Relaxed surfaces of Li2B3C2N (Cmcm)

Miller indices refer to the conventional cell with roughly a = 8.0 Å, b = 4.6 Å, c = 7.1 Å. A slab's termination, or an adsorbate's site, needn't be the most stable one. Unless it was free, the lattice is the bulk crystal's, which may come from another functional.

A (001) slab (12 B, 8 C, 8 Li and 4 N atoms), relaxed in r2SCAN:
32
Lattice="4.6011 0 0 2.297 3.9867 0 0 0 28.4767" pbc="T T F"
Li 2.267 1.366 7.357
B 1.471 0.004 8.834
C 3.018 0.046 8.846
B 3.81 1.376 8.844
C 5.349 1.372 8.846
N 3.028 2.678 8.833
B 6.116 2.717 8.838
Li 2.226 1.294 10.627
Li 4.658 2.697 10.644
B 0.754 1.278 12.438
N 3.847 1.307 12.441
C 1.542 2.608 12.437
B 3.088 2.618 12.438
C 3.869 3.952 12.439
B 5.415 3.972 12.437
Li 2.235 1.291 14.24
Li 4.663 2.695 14.237
B 1.483 0.014 16.039
C 3.029 0.034 16.038
B 3.81 1.368 16.038
C 5.356 1.378 16.04
N 3.051 2.68 16.036
B 6.144 2.709 16.038
Li 2.241 1.29 17.833
Li 4.672 2.692 17.85
B 0.782 1.27 19.639
N 3.87 1.309 19.643
C 1.549 2.614 19.631
B 3.088 2.611 19.633
C 3.88 3.941 19.631
B 5.427 3.983 19.643
Li 4.631 2.62 21.12

A (001) slab (12 B, 8 C, 8 Li and 4 N atoms), relaxed in r2SCAN with the first 16 atoms held:
32
Lattice="4.6011 0 0 2.297 3.9867 0 0 0 26.6746" pbc="T T F"
B 1.482 0.018 10.634
C 3.028 0.038 10.634
B 3.808 1.372 10.634
C 5.354 1.382 10.634
N 3.05 2.684 10.634
B 6.143 2.712 10.634
Li 2.233 1.291 12.436
Li 4.665 2.696 12.436
B 0.756 1.275 14.238
N 3.848 1.303 14.238
C 1.544 2.605 14.238
B 3.09 2.615 14.238
C 3.87 3.949 14.238
B 5.416 3.968 14.238
Li 2.233 1.291 16.04
Li 4.665 2.696 16.04
B 3.109 0.011 7.019
B 5.336 1.298 7.019
B 3.09 2.614 6.99
N 3.838 1.32 7.096
C 1.538 2.635 7.056
C 3.847 3.969 7.056
Li 2.308 1.283 8.759
Li 4.635 2.628 8.759
B 1.477 0.027 17.897
C 3.021 0.045 17.908
B 3.804 1.379 17.897
C 5.35 1.391 17.908
N 3.047 2.689 17.913
B 6.137 2.72 17.897
Li 2.255 1.338 19.615
Li 4.613 2.701 19.615
